Relaxed point defects in GeSiTe3 (R-3)

Each is one defect in a periodic cell, named by the atoms that it adds and removes. Nearby atoms may have rearranged, and its site needn't be the most stable one. Unless it was free, the lattice is the bulk crystal's, which may come from another functional.

One Ge vacancy (Ge9Si10Te30), relaxed in r2SCAN+rVV10:
49
Lattice="0 -7.931 -7.0731 10.3026 -5.9482 0 17.1711 -13.8792 14.1462" pbc="T T T"
Si 10.289 -13.897 -5.915
Te 9.1 -11.795 -5.203
Te 5.697 -10.024 -5.202
Te 2.39 -7.954 -5.177
Te 14.71 -17.788 -1.852
Te 11.462 -15.749 -1.878
Te 8.091 -13.949 -1.853
Te 11.326 -11.936 -1.875
Te 4.577 -8.038 -1.858
Te 8.086 -9.858 -1.846
Si 6.827 -11.923 -1.15
Si 3.411 -5.912 -1.182
Ge 13.565 -15.766 0.002
Ge 10.306 -10.081 0.01
Ge 6.856 -7.945 -0.006
Ge 3.423 -2.011 -0.005
Si 13.761 -11.926 1.136
Si 17.167 -17.789 1.171
Te 15.875 -15.734 1.847
Te 12.498 -13.949 1.861
Te 9.244 -11.875 1.909
Te 12.512 -9.866 1.862
Te 9.108 -8.071 1.864
Te 5.872 -5.921 1.855
Te 21.633 -21.819 5.198
Te 18.387 -19.747 5.192
Te 14.964 -17.918 5.183
Te 18.218 -15.805 5.226
Te 14.978 -13.751 5.22
Te 11.495 -12.046 5.208
Si 13.748 -15.838 5.908
Si 10.338 -9.919 5.911
Ge 24.061 -25.769 7.064
Ge 20.6 -19.852 7.1
Ge 17.193 -17.822 7.07
Ge 17.321 -13.786 7.097
Ge 13.742 -11.88 7.056
Si 24.062 -21.81 8.225
Si 20.557 -15.859 8.231
Te 16.166 -15.821 8.944
Te 16.01 -11.981 8.936
Te 12.676 -9.846 8.92
Te 22.839 -19.739 8.953
Te 19.415 -17.981 8.955
Te 19.417 -13.769 8.965
Te 25.081 -19.831 12.259
Te 21.842 -17.727 12.261
Te 18.349 -16.019 12.29
Si 17.184 -13.903 12.988
